Relaxed structures: Fm-3m BaO(100) on Fd-3m C(100)

2 cells of BaO(100) on 5 of C(100), with [010] along [01-3]; the film is strained by +2.0% and +2.0% in the plane and −1.0% along its normal. The learned potential PET-MAD placed the film on the substrate, for up to three pairs of terminations. DFT then relaxed up to 6 Å on each side of the interface, with the rest of the substrate held and the rest of the film rigid, and the same atoms of each slab alone.

The interface (14 Ba, 80 C, 10 H and 14 O atoms), relaxed in r2SCAN+rVV10:
118
Lattice="2.5165 5.0329 0 -5.0329 2.5165 0 0 0 48" pbc="T T F"
H -0.246 1.26 7.222
H -2.762 3.776 7.222
H -0.246 3.776 7.222
H -2.762 6.292 7.222
H -0.246 6.293 7.222
H -1.362 1.256 7.987
H -3.878 3.772 7.987
H -1.362 3.772 7.987
H 1.154 3.772 7.987
H -1.362 6.288 7.987
C -2.368 1.259 8.239
C 0.148 1.259 8.239
C -2.368 3.776 8.239
C 0.148 3.776 8.239
C -2.368 6.292 8.239
C -2.522 2.517 9.074
C -0.005 2.517 9.074
C -2.522 5.034 9.074
C -0.005 5.033 9.074
C 2.511 5.034 9.074
C -3.776 2.517 9.973
C -1.26 2.517 9.973
C 1.256 2.517 9.973
C -1.26 5.033 9.973
C 1.256 5.033 9.973
C -1.258 1.258 10.856
C -3.774 3.774 10.856
C -1.258 3.775 10.856
C 1.259 3.775 10.856
C -1.258 6.291 10.856
C -2.517 1.258 11.744
C 0 1.258 11.744
C -2.517 3.774 11.744
C 0 3.774 11.744
C -2.517 6.291 11.744
C 0 0 12.63
C -2.517 2.517 12.63
C 0 2.517 12.63
C -2.517 5.033 12.63
C 0 5.033 12.63
C -3.775 2.517 13.52
C -1.258 2.517 13.52
C 1.258 2.517 13.52
C -1.258 5.033 13.52
C 1.258 5.033 13.52
C -1.258 1.258 14.409
C -3.775 3.775 14.409
C -1.258 3.775 14.409
C 1.258 3.775 14.409
C -1.258 6.291 14.409
C -2.516 1.258 15.299
C 0 1.258 15.299
C -2.517 3.775 15.299
C 0 3.775 15.299
C -2.517 6.291 15.299
C 0 0 16.189
C -2.517 2.517 16.189
C 0 2.517 16.189
C -2.517 5.033 16.189
C 0 5.033 16.189
C -3.775 2.517 17.079
C -1.258 2.517 17.079
C 1.258 2.517 17.079
C -1.258 5.033 17.079
C 1.258 5.033 17.079
C -1.253 1.247 17.976
C -3.781 3.786 17.976
C -1.255 3.772 17.956
C 1.259 3.775 17.974
C -1.263 6.294 17.956
C -2.511 3.803 18.824
C -0.007 6.265 18.821
C -0.002 1.259 18.922
C -0.003 3.736 18.864
C -2.516 6.331 18.871
C -2.514 2.519 19.627
C -0.018 4.946 19.718
C -2.496 5.119 19.726
C -5.015 2.536 19.84
C -0.018 2.499 19.84
C -3.676 2.529 20.663
C -1.355 2.512 20.664
C -1.257 5.035 20.661
C 1.195 4.984 20.714
C -3.735 5.079 20.727
C -1.837 1.239 21.345
C -0.711 6.284 21.341
C -3.196 3.796 21.351
C -1.795 3.79 21.367
C 1.329 3.781 21.557
Ba -1.644 2.372 24.409
Ba -2.899 6.109 24.392
O -4.192 3.573 24.574
O -0.44 4.753 24.645
O -1.696 2.347 27.102
Ba -4.191 3.612 27.132
Ba -0.414 4.873 27.15
O -2.96 6.131 27.176
Ba -1.699 2.353 29.87
O -4.216 3.611 29.87
O -0.441 4.87 29.87
Ba -2.957 6.128 29.87
O -1.699 2.353 32.6
Ba -4.216 3.611 32.6
Ba -0.441 4.87 32.6
O -2.957 6.128 32.6
Ba -1.699 2.353 35.33
O -4.216 3.611 35.33
O -0.441 4.87 35.33
Ba -2.957 6.128 35.33
O -1.715 2.354 38.133
Ba -4.213 3.616 38.076
Ba -0.438 4.874 38.076
O -2.973 6.129 38.133
O -4.224 3.596 40.64
O -0.449 4.854 40.64
Ba -1.702 2.35 40.76
Ba -2.96 6.125 40.76

The slab of Fd-3m C(100) alone (80 C and 10 H atoms), relaxed in r2SCAN+rVV10:
90
Lattice="2.5165 5.0329 0 -5.0329 2.5165 0 0 0 28" pbc="T T F"
H -0.246 1.26 6.858
H -2.762 3.776 6.858
H -0.246 3.776 6.858
H -2.762 6.292 6.858
H -0.246 6.293 6.858
H -1.362 1.256 7.623
H -3.878 3.772 7.623
H -1.362 3.772 7.623
H 1.154 3.772 7.623
H -1.362 6.288 7.623
C -2.368 1.259 7.875
C 0.148 1.259 7.875
C -2.368 3.776 7.875
C 0.148 3.776 7.875
C -2.368 6.292 7.875
C -2.522 2.517 8.71
C -0.005 2.517 8.71
C -2.522 5.034 8.71
C -0.005 5.033 8.71
C 2.511 5.034 8.71
C -3.776 2.517 9.61
C -1.26 2.517 9.61
C 1.256 2.517 9.61
C -1.26 5.033 9.61
C 1.256 5.033 9.61
C -1.258 1.258 10.493
C -3.774 3.774 10.493
C -1.258 3.775 10.493
C 1.259 3.775 10.493
C -1.258 6.291 10.493
C -2.517 1.258 11.381
C 0 1.258 11.381
C -2.517 3.774 11.381
C 0 3.774 11.381
C -2.517 6.291 11.381
C 0 0 12.267
C -2.517 2.517 12.267
C 0 2.517 12.267
C -2.517 5.033 12.267
C 0 5.033 12.267
C -3.775 2.517 13.156
C -1.258 2.517 13.156
C 1.258 2.517 13.156
C -1.258 5.033 13.156
C 1.258 5.033 13.156
C -1.258 1.258 14.046
C -3.775 3.775 14.046
C -1.258 3.775 14.046
C 1.258 3.775 14.046
C -1.258 6.291 14.046
C -2.516 1.258 14.936
C 0 1.258 14.936
C -2.517 3.775 14.936
C 0 3.775 14.936
C -2.517 6.291 14.936
C 0 0 15.825
C -2.517 2.517 15.825
C 0 2.517 15.825
C -2.517 5.033 15.825
C 0 5.033 15.825
C -3.775 2.517 16.715
C -1.258 2.517 16.715
C 1.258 2.517 16.715
C -1.258 5.033 16.715
C 1.258 5.033 16.715
C -1.253 1.247 17.613
C -3.78 3.786 17.614
C -1.255 3.772 17.592
C 1.256 3.774 17.61
C -1.261 6.294 17.592
C -0.005 3.734 18.502
C -2.511 3.802 18.461
C -2.515 6.333 18.503
C -0.006 6.264 18.458
C -0.002 1.26 18.56
C -2.512 2.516 19.266
C -0.016 4.944 19.355
C -2.489 5.124 19.36
C -5.01 2.532 19.473
C -0.014 2.5 19.481
C -3.674 2.525 20.302
C -1.353 2.509 20.308
C -1.251 5.035 20.301
C 1.191 4.984 20.346
C -3.735 5.083 20.365
C -1.837 1.236 20.985
C -3.191 3.796 20.973
C -1.81 3.789 20.986
C -0.699 6.281 20.978
C 1.414 3.791 21.172

The strained slab of Fm-3m BaO(100) alone (14 Ba and 14 O atoms), relaxed in r2SCAN+rVV10:
28
Lattice="2.5165 5.0329 0 -5.0329 2.5165 0 0 0 30.24" pbc="T T F"
Ba -1.914 2.399 6.973
Ba -3.17 6.164 6.972
O -4.382 3.754 7.094
O -0.622 5.007 7.094
O -1.893 2.424 9.583
O -3.152 6.202 9.585
Ba -4.417 3.673 9.656
Ba -0.639 4.933 9.655
Ba -1.881 2.438 12.397
O -4.397 3.696 12.397
O -0.623 4.954 12.397
Ba -3.139 6.212 12.397
O -1.881 2.438 15.127
Ba -4.397 3.696 15.127
Ba -0.623 4.954 15.127
O -3.139 6.212 15.127
Ba -1.881 2.438 17.857
O -4.397 3.696 17.857
O -0.623 4.954 17.857
Ba -3.139 6.212 17.857
Ba -4.394 3.7 20.602
Ba -0.62 4.958 20.602
O -1.896 2.438 20.659
O -3.155 6.213 20.659
O -4.405 3.681 23.167
O -0.631 4.939 23.167
Ba -1.884 2.435 23.286
Ba -3.142 6.21 23.286
